Relaxed structures: Zr2NiGe2

In Zr2NiGe2, one Ni atom in 6 was replaced by Fe or Cu. All runs used one cell of 30 atoms, in which the atoms and the lattice relaxed.

Fe substituting for Ni in Zr2NiGe2 (C2/m), 1 in 6, relaxed in r2SCAN:
30
Lattice="-4.947 -5.9313 0.0204 -4.947 5.9313 0.0204 4.4335 0 -8.6384" pbc="T T T"
Ge 0.741 -3.934 -8.111
Ge 0.71 0 -8.087
Ge 0.741 3.934 -8.111
Ni 1.599 -1.963 -7.264
Ni 1.599 1.963 -7.264
Fe -3.443 0 -7.188
Zr -1.281 -1.959 -7.118
Zr -6.14 0 -7.109
Zr -1.281 1.959 -7.118
Ge -1.931 -3.956 -5.337
Ge -1.921 0 -5.323
Ge -1.931 3.956 -5.337
Zr -4.088 -1.923 -5.236
Zr 0.847 0 -5.217
Zr -4.088 1.923 -5.236
Zr -1.352 -1.975 -3.394
Zr -6.308 0 -3.364
Zr -1.352 1.975 -3.394
Ge -3.524 -3.936 -3.273
Ge -3.524 3.936 -3.273
Ge -3.521 0 -3.24
Zr -4.213 -1.975 -1.47
Zr 0.756 0 -1.508
Zr -4.213 1.975 -1.47
Ni -7.058 -1.985 -1.341
Ni -2.109 0 -1.327
Ni -7.058 1.985 -1.341
Ge -6.176 -3.948 -0.509
Ge -6.219 0 -0.492
Ge -6.176 3.948 -0.509

Fe substituting for Ni in Zr2NiGe2 (C2/m), 1 in 6, relaxed in PBEsol:
30
Lattice="-4.912 -5.8959 0.0134 -4.912 5.8959 0.0134 4.3901 0 -8.5578" pbc="T T T"
Ge 0.715 -3.909 -8.035
Ge 0.692 0 -8.017
Ge 0.715 3.909 -8.035
Ni 1.582 -1.952 -7.194
Fe -3.397 0 -7.161
Ni 1.582 1.952 -7.194
Zr -1.279 -1.948 -7.056
Zr -1.279 1.948 -7.056
Zr -6.113 0 -7.049
Ge -1.92 -3.932 -5.286
Ge -1.916 0 -5.279
Ge -1.92 3.932 -5.286
Zr -4.066 -1.915 -5.192
Zr 0.835 0 -5.172
Zr -4.066 1.915 -5.192
Zr -1.352 -1.967 -3.366
Zr -1.352 1.967 -3.366
Ge -3.512 -3.915 -3.252
Zr -6.269 0 -3.347
Ge -3.512 3.915 -3.252
Ge -3.504 0 -3.225
Zr -4.186 -1.961 -1.463
Zr 0.743 0 -1.494
Zr -4.186 1.961 -1.463
Ni -7.013 -1.971 -1.341
Ni -2.096 0 -1.325
Ni -7.013 1.971 -1.341
Ge -6.131 -3.925 -0.511
Ge -6.161 0 -0.502
Ge -6.131 3.925 -0.511

Cu substituting for Ni in Zr2NiGe2 (C2/m), 1 in 6, relaxed in r2SCAN:
30
Lattice="-4.9758 -5.9196 0.0125 -4.9758 5.9196 0.0125 4.4454 0 -8.6213" pbc="T T T"
Ge 0.663 -3.938 -8.078
Ge 0.71 0 -8.074
Ge 0.663 3.938 -8.078
Ni 1.607 -1.982 -7.272
Ni 1.607 1.982 -7.272
Cu -3.382 0 -7.207
Zr 3.669 0 -7.153
Zr -1.275 -1.97 -7.122
Zr -1.275 1.97 -7.122
Ge -1.956 -3.947 -5.327
Ge -1.925 0 -5.287
Ge -1.956 3.947 -5.327
Zr -4.152 -2 -5.199
Zr 0.847 0 -5.221
Zr -4.152 2 -5.199
Zr -1.349 -1.976 -3.385
Zr -6.325 0 -3.378
Zr -1.349 1.976 -3.385
Ge -3.534 -3.948 -3.272
Ge -3.538 0 -3.285
Ge -3.534 3.948 -3.272
Zr -4.22 -1.97 -1.489
Zr 0.74 0 -1.501
Zr -4.22 1.97 -1.489
Ni -7.133 -1.96 -1.305
Ni -2.134 0 -1.343
Ni -7.133 1.96 -1.305
Ge -6.167 0 -0.553
Ge -6.218 -3.937 -0.533
Ge -6.218 3.937 -0.533

Cu substituting for Ni in Zr2NiGe2 (C2/m), 1 in 6, relaxed in PBEsol:
30
Lattice="-4.9375 -5.8826 0.0066 -4.9375 5.8826 0.0066 4.4012 0 -8.5499" pbc="T T T"
Ge 0.65 -3.914 -8.016
Ge 0.693 0 -8.014
Ge 0.65 3.914 -8.016
Ni 1.587 -1.969 -7.208
Cu -3.361 0 -7.153
Ni 1.587 1.969 -7.208
Zr -1.27 -1.958 -7.067
Zr 3.636 0 -7.091
Zr -1.27 1.958 -7.067
Ge -1.94 -3.923 -5.285
Ge -1.94 3.923 -5.285
Zr -4.122 -1.987 -5.165
Ge -1.91 0 -5.246
Zr 0.836 0 -5.182
Zr -4.122 1.987 -5.165
Zr -1.347 -1.965 -3.359
Zr -6.285 0 -3.359
Zr -1.347 1.965 -3.359
Ge -3.519 -3.924 -3.255
Ge -3.524 0 -3.268
Ge -3.519 3.924 -3.255
Zr -4.192 -1.959 -1.484
Zr 0.729 0 -1.491
Zr -4.192 1.959 -1.484
Ni -7.078 -1.949 -1.311
Ni -2.121 0 -1.342
Ni -7.078 1.949 -1.311
Ge -6.122 0 -0.552
Ge -6.169 -3.914 -0.533
Ge -6.169 3.914 -0.533
